Relaxed structures from a DFT study of GaMe3 adsorbed on 4H-SiC(0001), with one H on each top Si atom

They can include metastable forms and reference structures, such as a clean host or a free molecule. Learned potentials proposed many of the starting structures, and made any amorphous part.

A slab (C51GaH33Si48), relaxed in r2SCAN+rVV10 with the first 36 atoms held:
133
Lattice="10.6518 0 0 -5.3259 9.2248 0 0 0 32" pbc="T T F"
H 0 0 5
H 5.326 0 5
H 2.663 1.537 5
H 7.989 1.537 5
H 0 3.075 5
H 5.326 3.075 5
H -2.663 4.612 5
H 2.663 4.612 5
H 0 6.15 5
H 5.326 6.15 5
H -2.663 7.687 5
H 2.663 7.687 5
C 0 0 6.098
C 5.326 0 6.098
C 2.663 1.537 6.098
C 7.989 1.537 6.098
C 0 3.075 6.098
C 5.326 3.075 6.098
C -2.663 4.612 6.098
C 2.663 4.612 6.098
C 0 6.15 6.098
C 5.326 6.15 6.098
C -2.663 7.687 6.098
C 2.663 7.687 6.098
Si 3.551 0 6.729
Si 8.877 0 6.729
Si 0.888 1.537 6.729
Si 6.213 1.537 6.729
Si -1.775 3.075 6.729
Si 3.551 3.075 6.729
Si 0.888 4.612 6.729
Si 6.213 4.612 6.729
Si -1.775 6.15 6.729
Si 3.551 6.15 6.729
Si -4.438 7.687 6.729
Si 0.888 7.687 6.729
C 3.551 0 8.617
C 8.877 0 8.617
C 0.888 1.538 8.617
C 6.214 1.537 8.617
C -1.775 3.075 8.617
C 3.551 3.075 8.617
C 0.888 4.612 8.617
C 6.214 4.612 8.617
C -1.775 6.15 8.617
C 3.551 6.149 8.617
C -4.438 7.687 8.617
C 0.888 7.687 8.617
Si 0 0 9.246
Si 5.326 0 9.246
Si 2.663 1.537 9.246
Si 7.989 1.537 9.246
Si 0 3.075 9.246
Si 5.326 3.074 9.246
Si -2.663 4.612 9.246
Si 2.663 4.612 9.246
Si 0 6.15 9.246
Si 5.326 6.15 9.246
Si -2.663 7.687 9.246
Si 2.663 7.687 9.245
C 0.001 0 11.128
C 5.326 0 11.129
C 2.663 1.537 11.13
C 7.989 1.537 11.129
C 0 3.075 11.13
C 5.326 3.074 11.13
C -2.663 4.612 11.13
C 2.663 4.612 11.128
C 0 6.15 11.129
C 5.326 6.15 11.129
C -2.663 7.687 11.13
C 2.663 7.687 11.127
Si 1.775 0 11.765
Si -0.887 1.537 11.763
Si 4.439 1.537 11.765
Si 1.775 3.075 11.765
Si 7.101 3.075 11.764
Si -0.887 4.612 11.764
Si 4.438 4.612 11.764
Si -3.551 6.15 11.764
Si 1.776 6.15 11.763
Si -0.888 7.688 11.764
Si 4.438 7.688 11.763
Si 1.775 9.224 11.763
C 1.776 -0.001 13.658
C -0.887 1.537 13.654
C 4.439 1.538 13.658
C 1.775 3.075 13.658
C 7.102 3.075 13.658
C -0.888 4.612 13.658
C 4.438 4.612 13.654
C -3.551 6.149 13.658
C 1.777 6.15 13.653
C -0.888 7.688 13.654
C 4.438 7.688 13.653
C 1.775 9.223 13.653
Si 5.327 0 14.274
Si 2.663 1.537 14.275
Si 7.99 1.533 14.271
Si -0.001 3.073 14.275
Si 5.325 3.076 14.275
Si -2.663 4.612 14.263
Si 2.663 4.613 14.274
Si 0.003 6.152 14.271
Si 5.322 6.15 14.271
Si -2.661 7.687 14.275
Si 2.663 7.687 14.273
Si 5.325 9.224 14.274
H 2.663 1.537 15.765
H 7.991 1.526 15.757
H -0.006 3.073 15.766
H 5.328 3.081 15.766
H -2.663 4.612 15.766
H 2.663 4.615 15.764
H 0.008 6.157 15.757
H 5.316 6.153 15.757
H -2.658 7.682 15.766
H 2.663 7.687 15.763
H 0.003 9.223 15.764
H 5.323 9.223 15.764
H 6.934 2.279 17.871
H -0.118 4.865 17.874
H 6.494 6.69 17.872
H 8.698 2.132 18.01
H 5.484 5.237 18.013
H -0.873 6.467 18.012
Ga 7.987 4.611 18.25
C 7.819 2.66 18.382
C -0.891 5.442 18.384
C 6.381 5.733 18.384
H 7.711 2.408 19.443
H -0.622 5.474 19.445
H 6.219 5.953 19.445

A slab (C51GaH33Si48), relaxed in r2SCAN+rVV10 with the first 36 atoms held:
133
Lattice="10.6518 0 0 -5.3259 9.2248 0 0 0 32" pbc="T T F"
H 0 0 5
H 5.326 0 5
H 2.663 1.537 5
H 7.989 1.537 5
H 0 3.075 5
H 5.326 3.075 5
H -2.663 4.612 5
H 2.663 4.612 5
H 0 6.15 5
H 5.326 6.15 5
H -2.663 7.687 5
H 2.663 7.687 5
C 0 0 6.098
C 5.326 0 6.098
C 2.663 1.537 6.098
C 7.989 1.537 6.098
C 0 3.075 6.098
C 5.326 3.075 6.098
C -2.663 4.612 6.098
C 2.663 4.612 6.098
C 0 6.15 6.098
C 5.326 6.15 6.098
C -2.663 7.687 6.098
C 2.663 7.687 6.098
Si 3.551 0 6.729
Si 8.877 0 6.729
Si 0.888 1.537 6.729
Si 6.213 1.537 6.729
Si -1.775 3.075 6.729
Si 3.551 3.075 6.729
Si 0.888 4.612 6.729
Si 6.213 4.612 6.729
Si -1.775 6.15 6.729
Si 3.551 6.15 6.729
Si -4.438 7.687 6.729
Si 0.888 7.687 6.729
C 3.551 0 8.617
C 8.876 0 8.617
C 0.888 1.537 8.617
C 6.213 1.537 8.617
C -1.775 3.075 8.617
C 3.551 3.075 8.617
C 0.888 4.612 8.617
C 6.213 4.612 8.617
C -1.775 6.15 8.617
C 3.551 6.15 8.617
C -4.438 7.687 8.617
C 0.888 7.687 8.617
Si 0 0 9.246
Si 5.326 0 9.246
Si 2.663 1.537 9.245
Si 7.989 1.537 9.246
Si 0 3.075 9.246
Si 5.326 3.075 9.246
Si -2.663 4.612 9.246
Si 2.663 4.612 9.246
Si 0 6.149 9.246
Si 5.326 6.15 9.246
Si -2.663 7.687 9.246
Si 2.663 7.687 9.247
C -0.001 0 11.129
C 5.326 -0.001 11.129
C 2.663 1.537 11.127
C 7.988 1.537 11.13
C 0 3.075 11.13
C 5.326 3.075 11.129
C -2.663 4.612 11.129
C 2.663 4.613 11.129
C 0 6.149 11.13
C 5.326 6.15 11.13
C -2.663 7.687 11.13
C 2.663 7.687 11.131
Si 1.775 0.001 11.763
Si 7.101 0 11.765
Si -0.888 1.537 11.764
Si 4.438 1.536 11.763
Si 1.776 3.075 11.763
Si 7.101 3.075 11.763
Si -0.888 4.612 11.764
Si 4.438 4.613 11.764
Si -3.551 6.15 11.763
Si 1.775 6.149 11.765
Si -0.887 7.687 11.764
Si 4.438 7.687 11.765
C 1.774 0.001 13.653
C 7.101 0 13.658
C -0.888 1.536 13.655
C 4.437 1.536 13.653
C 1.776 3.075 13.653
C 7.101 3.075 13.657
C -0.888 4.612 13.658
C 4.437 4.613 13.655
C -3.551 6.15 13.658
C 1.774 6.149 13.658
C -0.887 7.687 13.655
C 4.438 7.687 13.658
Si 0.001 0 14.274
Si 5.325 0 14.274
Si 2.663 1.537 14.273
Si 7.99 1.537 14.275
Si 0.002 3.072 14.272
Si 5.322 3.074 14.271
Si 2.663 4.611 14.274
Si 7.988 4.612 14.262
Si 5.325 6.149 14.275
Si -0.001 6.151 14.275
Si -2.663 7.691 14.271
Si 2.663 7.687 14.275
H 0.002 0.001 15.765
H 5.323 0.001 15.765
H 2.663 1.537 15.763
H 7.989 1.543 15.766
H 0.009 3.07 15.758
H 5.319 3.07 15.757
H 2.663 4.609 15.765
H 7.986 4.612 15.766
H -0.006 6.148 15.766
H 5.33 6.145 15.766
H -2.663 7.696 15.757
H 2.663 7.687 15.766
H -1.17 2.602 17.916
H 5.357 4.255 17.934
H -1.788 6.998 17.947
H 6.191 2.688 18.004
H -0.233 4.109 17.977
H -3.562 7.06 17.963
Ga 7.898 4.619 18.267
C -1.092 3.581 18.391
C 6.169 3.701 18.408
C -2.687 6.576 18.398
H -0.887 3.411 19.454
H 5.926 3.622 19.473
H -2.668 6.836 19.462

A slab (C51GaH33Si48), relaxed in r2SCAN+rVV10 with the first 36 atoms held:
133
Lattice="10.6518 0 0 -5.3259 9.2248 0 0 0 32" pbc="T T F"
H 0 0 5
H 5.326 0 5
H 2.663 1.537 5
H 7.989 1.537 5
H 0 3.075 5
H 5.326 3.075 5
H -2.663 4.612 5
H 2.663 4.612 5
H 0 6.15 5
H 5.326 6.15 5
H -2.663 7.687 5
H 2.663 7.687 5
C 0 0 6.098
C 5.326 0 6.098
C 2.663 1.537 6.098
C 7.989 1.537 6.098
C 0 3.075 6.098
C 5.326 3.075 6.098
C -2.663 4.612 6.098
C 2.663 4.612 6.098
C 0 6.15 6.098
C 5.326 6.15 6.098
C -2.663 7.687 6.098
C 2.663 7.687 6.098
Si 3.551 0 6.729
Si 8.877 0 6.729
Si 0.888 1.537 6.729
Si 6.213 1.537 6.729
Si -1.775 3.075 6.729
Si 3.551 3.075 6.729
Si 0.888 4.612 6.729
Si 6.213 4.612 6.729
Si -1.775 6.15 6.729
Si 3.551 6.15 6.729
Si -4.438 7.687 6.729
Si 0.888 7.687 6.729
C 3.551 0 8.617
C 8.877 0 8.617
C 0.888 1.537 8.617
C 6.214 1.537 8.617
C -1.775 3.075 8.617
C 3.551 3.075 8.617
C 0.888 4.612 8.617
C 6.214 4.612 8.617
C -1.775 6.149 8.617
C 3.551 6.15 8.617
C -4.438 7.687 8.617
C 0.888 7.687 8.617
Si 0 0 9.246
Si 5.326 0 9.246
Si 2.663 1.537 9.245
Si 7.989 1.537 9.246
Si 0 3.075 9.246
Si 5.326 3.075 9.246
Si -2.663 4.612 9.246
Si 2.663 4.612 9.246
Si 0 6.149 9.246
Si 5.326 6.15 9.246
Si -2.663 7.687 9.246
Si 2.663 7.687 9.246
C 0 0 11.13
C 5.326 0 11.13
C 2.663 1.537 11.127
C 7.989 1.537 11.13
C 0 3.075 11.129
C 5.327 3.075 11.129
C -2.663 4.612 11.13
C 2.663 4.612 11.13
C 0 6.149 11.13
C 5.326 6.15 11.13
C -2.663 7.687 11.129
C 2.663 7.687 11.13
Si 1.776 0 11.763
Si 7.101 0 11.764
Si -0.888 1.538 11.764
Si 4.438 1.538 11.763
Si 1.775 3.074 11.763
Si 7.101 3.075 11.765
Si -0.887 4.612 11.765
Si 4.439 4.612 11.764
Si -3.551 6.15 11.765
Si 1.775 6.149 11.764
Si -0.888 7.687 11.764
Si 4.439 7.687 11.764
C 1.776 0 13.653
C 7.101 0 13.659
C -0.888 1.538 13.654
C 4.438 1.538 13.653
C 1.775 3.074 13.653
C 7.102 3.074 13.658
C -0.887 4.613 13.658
C 4.439 4.612 13.654
C -3.551 6.15 13.658
C 1.776 6.15 13.659
C -0.889 7.687 13.654
C 4.438 7.687 13.659
Si 0.003 0.003 14.272
Si 5.322 0 14.272
Si 2.663 1.537 14.273
Si 7.991 1.538 14.275
Si 0.001 3.075 14.274
Si 5.325 3.074 14.274
Si -2.663 4.612 14.275
Si 2.664 4.609 14.272
Si 5.325 6.148 14.275
Si -0.001 6.151 14.274
Si -2.663 7.688 14.274
Si 2.663 7.687 14.263
H 0.007 0.007 15.758
H 5.316 0.002 15.758
H 2.663 1.537 15.763
H 7.995 1.533 15.765
H 0.002 3.074 15.765
H 5.324 3.073 15.765
H -2.663 4.612 15.765
H 2.666 4.603 15.758
H 5.32 6.146 15.765
H 0 6.157 15.765
H -2.663 7.69 15.765
H 2.662 7.687 15.766
H 6.56 0.584 17.848
H 5.2 7.855 17.843
H 1.526 5.396 17.851
H 9.841 0.254 18.059
H 3.277 5.181 18.054
H 0.172 8.402 18.059
Ga 2.654 7.687 18.262
C 2.407 5.744 18.393
C 4.462 8.442 18.391
C 1.096 8.874 18.394
H 2.25 5.501 19.45
H 4.755 8.42 19.447
H 0.967 9.136 19.45

A slab (C51GaH33Si48), relaxed in r2SCAN+rVV10 with the first 36 atoms held:
133
Lattice="10.6518 0 0 -5.3259 9.2248 0 0 0 32" pbc="T T F"
H 0 0 5
H 5.326 0 5
H 2.663 1.537 5
H 7.989 1.537 5
H 0 3.075 5
H 5.326 3.075 5
H -2.663 4.612 5
H 2.663 4.612 5
H 0 6.15 5
H 5.326 6.15 5
H -2.663 7.687 5
H 2.663 7.687 5
C 0 0 6.098
C 5.326 0 6.098
C 2.663 1.537 6.098
C 7.989 1.537 6.098
C 0 3.075 6.098
C 5.326 3.075 6.098
C -2.663 4.612 6.098
C 2.663 4.612 6.098
C 0 6.15 6.098
C 5.326 6.15 6.098
C -2.663 7.687 6.098
C 2.663 7.687 6.098
Si 3.551 0 6.729
Si 8.877 0 6.729
Si 0.888 1.537 6.729
Si 6.213 1.537 6.729
Si -1.775 3.075 6.729
Si 3.551 3.075 6.729
Si 0.888 4.612 6.729
Si 6.213 4.612 6.729
Si -1.775 6.15 6.729
Si 3.551 6.15 6.729
Si -4.438 7.687 6.729
Si 0.888 7.687 6.729
C 3.551 0 8.617
C 8.877 0 8.617
C 0.888 1.537 8.617
C 6.214 1.537 8.617
C -1.775 3.075 8.617
C 3.551 3.075 8.617
C 0.888 4.612 8.617
C 6.214 4.612 8.617
C -1.775 6.15 8.617
C 3.551 6.15 8.617
C -4.438 7.687 8.617
C 0.888 7.687 8.617
Si 0 0 9.246
Si 5.326 0 9.246
Si 2.663 1.537 9.246
Si 7.989 1.537 9.246
Si 0 3.075 9.245
Si 5.326 3.075 9.246
Si -2.663 4.612 9.245
Si 2.663 4.612 9.246
Si 0 6.15 9.245
Si 5.326 6.15 9.246
Si -2.663 7.687 9.246
Si 2.663 7.687 9.246
C 0 0 11.13
C 5.326 0 11.13
C 2.664 1.537 11.129
C 7.989 1.537 11.13
C 0.001 3.074 11.128
C 5.326 3.075 11.13
C -2.663 4.612 11.128
C 2.664 4.612 11.129
C 0.001 6.15 11.128
C 5.326 6.15 11.13
C -2.663 7.687 11.13
C 2.664 7.687 11.13
Si 1.776 0 11.764
Si 7.101 -0.001 11.764
Si -0.887 1.537 11.764
Si 4.439 1.537 11.765
Si 1.776 3.075 11.764
Si 7.102 3.075 11.764
Si -0.887 4.612 11.76
Si 4.439 4.612 11.764
Si -3.55 6.15 11.764
Si 1.776 6.15 11.764
Si -0.887 7.687 11.764
Si 4.439 7.687 11.765
C 1.775 0.001 13.656
C 7.101 -0.001 13.656
C -0.887 1.538 13.656
C 4.439 1.537 13.658
C 1.776 3.075 13.656
C 7.102 3.075 13.656
C -0.887 4.612 13.651
C 4.44 4.612 13.655
C -3.55 6.15 13.656
C 1.776 6.149 13.656
C -0.887 7.687 13.656
C 4.439 7.687 13.658
Si 0.001 0 14.274
Si 5.327 -0.001 14.274
Si 2.663 1.538 14.274
Si 7.989 1.536 14.274
Si 0 3.076 14.268
Si 5.327 3.075 14.274
Si -2.661 4.612 14.268
Si 2.665 4.612 14.273
Si 0 6.148 14.268
Si 5.327 6.149 14.274
Si -2.663 7.688 14.274
Si 2.663 7.687 14.274
H 0.001 0.003 15.765
H 2.66 1.539 15.765
H 7.987 1.533 15.762
H -0.004 3.086 15.76
H 5.329 3.077 15.765
H -2.649 4.612 15.761
H 2.67 4.612 15.761
H -0.005 6.138 15.76
H 5.329 6.147 15.765
H -2.665 7.692 15.762
H 2.66 7.686 15.765
H 0.001 9.221 15.765
H 9.386 2.096 17.939
H 7.846 2.98 17.95
H 1.561 3.729 17.94
H 1.56 5.505 17.939
H -1.269 7.134 17.938
H -2.809 6.249 17.951
Ga -0.838 4.616 18.317
C 8.836 2.916 18.403
C 1.124 4.617 18.399
C -1.818 6.314 18.403
H 8.695 2.657 19.458
H 1.422 4.617 19.453
H -1.958 6.574 19.458
